Relaxed structures: I4/mmm SnF4(001) on C2/m Gd3BiO3(100)

3 cells of SnF4(001) on 1 of Gd3BiO3(100), with [100] along [010]; the film is strained by −3.2% and −3.3% in the plane and +0.5% along its normal. The learned potential PET-MAD placed the film on the substrate, for up to three pairs of terminations. DFT then relaxed up to 6 Å on each side of the interface, with the rest of the substrate held and the rest of the film rigid, and the same atoms of each slab alone.

The interface (8 Bi, 60 F, 24 Gd, 24 O and 15 Sn atoms), relaxed in r2SCAN+rVV10:
131
Lattice="3.9347 0 0 0 11.7942 0 0 0 56" pbc="T T F"
O 3.933 2.961 6.92
Bi 1.965 8.061 7.136
Gd 3.932 5.14 7.545
Gd 3.93 10.626 7.6
Gd 1.966 2.316 7.727
O 1.965 11.754 7.877
O 1.966 4.477 8.249
O 3.933 5.829 9.646
O 3.934 10.346 9.802
Gd 3.931 7.993 9.954
Gd 1.964 11.494 10.289
Bi 0 2.198 10.414
Gd 1.966 5.072 10.435
O 1.966 7.558 11.019
O 1.967 11.376 12.486
Bi 0 4.946 13.144
Gd 1.967 2.103 13.161
Gd 1.967 7.511 13.252
Gd 0 10.92 13.527
O 0 8.603 13.615
O 0 1.306 13.95
O 1.967 2.689 15.355
O 1.967 7.186 15.69
Gd 1.967 4.869 15.778
Gd 0 1.891 16.144
Gd 0 8.278 16.053
Bi 1.967 10.843 16.161
O 0 4.413 16.819
O 0 8.219 18.279
Bi 1.967 1.788 18.937
Gd 0 4.353 19.045
Gd 0 10.74 18.954
Gd 1.967 7.762 19.32
O 1.967 5.445 19.408
O 1.967 9.942 19.743
O 0 11.325 21.148
O 0 4.028 21.483
Gd 0 1.711 21.571
Gd 1.967 5.12 21.846
Gd 1.967 10.528 21.937
Bi 0 7.685 21.954
O 1.967 1.255 22.612
O 1.959 4.958 24.053
Bi 0.013 10.323 24.831
Gd 1.977 1.164 24.934
Gd 1.979 7.529 24.904
Gd 0.001 4.528 25.069
O 0.005 2.224 25.279
O 0.007 6.69 25.537
O 2.01 8.141 27.016
O 2.012 0.787 27.161
Gd 0.016 1.718 27.768
Gd 0.02 7.342 27.798
Bi 1.801 4.465 27.876
Gd 2.045 10.291 28.268
O 0.098 9.274 28.598
F 0.191 11.769 28.966
F 3.188 2.359 29.894
F 3.154 6.633 29.906
F 2.28 10.412 30.425
F 3.039 4.487 31.531
F 1.102 2.706 31.618
F 1.077 6.256 31.624
F 2.811 0.602 31.834
F 2.764 8.371 31.832
Sn 3.079 2.494 31.864
Sn 3.052 6.479 31.871
Sn 3.866 10.373 31.984
F 0.846 0.645 33.725
F 2.93 2.652 33.744
F 0.927 4.47 33.722
F 2.919 6.299 33.75
F 0.838 8.286 33.724
F 2.732 10.371 33.667
Sn 0.894 0.532 35.63
F 2.861 0.532 35.63
F 0.894 2.497 35.63
Sn 0.894 4.463 35.63
F 2.861 4.463 35.63
F 0.894 6.429 35.63
Sn 0.894 8.395 35.63
F 2.861 8.395 35.63
F 0.894 10.36 35.63
F 0.894 0.532 37.539
F 2.861 2.497 37.542
F 0.894 4.463 37.539
F 2.861 6.429 37.542
F 0.894 8.395 37.539
F 2.861 10.36 37.542
F 2.861 0.532 39.452
F 0.894 2.497 39.452
Sn 2.861 2.497 39.452
F 2.861 4.463 39.452
F 0.894 6.429 39.452
Sn 2.861 6.429 39.452
F 2.861 8.395 39.452
F 0.894 10.36 39.452
Sn 2.861 10.36 39.452
F 0.894 0.532 41.364
F 2.861 2.497 41.361
F 0.894 4.463 41.364
F 2.861 6.429 41.361
F 0.894 8.395 41.364
F 2.861 10.36 41.361
Sn 0.894 0.532 43.273
F 2.861 0.532 43.273
F 0.894 2.497 43.273
Sn 0.894 4.463 43.273
F 2.861 4.463 43.273
F 0.894 6.429 43.273
Sn 0.894 8.395 43.273
F 2.861 8.395 43.273
F 0.894 10.36 43.273
F 0.89 0.532 45.172
F 0.89 4.463 45.172
F 0.89 8.395 45.172
F 2.853 2.498 45.287
F 2.853 6.429 45.287
F 2.853 10.361 45.287
F 2.867 0.528 47.205
F 0.883 2.497 47.204
Sn 2.851 2.492 47.186
F 2.867 4.459 47.205
F 0.883 6.428 47.204
Sn 2.851 6.424 47.186
F 2.867 8.39 47.205
F 0.883 10.359 47.204
Sn 2.851 10.355 47.186
F 2.838 2.494 49.069
F 2.838 6.425 49.069
F 2.838 10.357 49.069

The strained slab of I4/mmm SnF4(001) alone (60 F and 15 Sn atoms), relaxed in r2SCAN+rVV10:
75
Lattice="3.9347 0 0 0 11.7942 0 0 0 33.6" pbc="T T F"
F 2.815 2.684 7.21
F 2.821 10.214 7.226
F 2.821 6.486 7.308
F 2.82 0.562 8.867
F 0.849 2.474 9.059
Sn 2.816 2.527 9.081
F 0.854 6.455 9.149
Sn 2.82 10.393 9.095
F 0.853 10.456 9.069
F 2.823 4.495 9.181
Sn 2.821 6.462 9.184
F 2.823 8.428 9.229
F 2.817 2.458 10.975
F 2.82 10.473 10.989
F 0.853 0.568 11.106
F 0.853 4.473 11.108
F 2.82 6.45 11.084
F 0.854 8.446 11.108
Sn 0.856 0.565 13.005
F 2.823 0.565 13.005
F 0.856 2.531 13.005
Sn 0.856 4.497 13.005
F 2.823 4.497 13.005
F 0.856 6.463 13.005
Sn 0.856 8.428 13.005
F 2.823 8.428 13.005
F 0.856 10.394 13.005
F 0.856 0.565 14.914
F 2.823 2.531 14.917
F 0.856 4.497 14.914
F 2.823 6.463 14.917
F 0.856 8.428 14.914
F 2.823 10.394 14.917
F 2.823 0.565 16.826
F 0.856 2.531 16.826
Sn 2.823 2.531 16.826
F 2.823 4.497 16.826
F 0.856 6.463 16.826
Sn 2.823 6.463 16.826
F 2.823 8.428 16.826
F 0.856 10.394 16.826
Sn 2.823 10.394 16.826
F 0.856 0.565 18.739
F 2.823 2.531 18.736
F 0.856 4.497 18.739
F 2.823 6.463 18.736
F 0.856 8.428 18.739
F 2.823 10.394 18.736
Sn 0.856 0.565 20.648
F 2.823 0.565 20.648
F 0.856 2.531 20.648
Sn 0.856 4.497 20.648
F 2.823 4.497 20.648
F 0.856 6.463 20.648
Sn 0.856 8.428 20.648
F 2.823 8.428 20.648
F 0.856 10.394 20.648
F 0.852 0.566 22.547
F 0.852 4.497 22.547
F 0.852 8.429 22.547
F 2.815 2.532 22.662
F 2.815 6.463 22.662
F 2.815 10.395 22.662
F 2.829 0.561 24.58
F 0.845 2.53 24.579
Sn 2.813 2.526 24.561
F 2.829 4.493 24.58
F 0.845 6.462 24.579
Sn 2.813 6.457 24.561
F 2.829 8.424 24.58
F 0.845 10.393 24.579
Sn 2.813 10.389 24.561
F 2.8 2.528 26.444
F 2.8 6.459 26.444
F 2.8 10.391 26.444
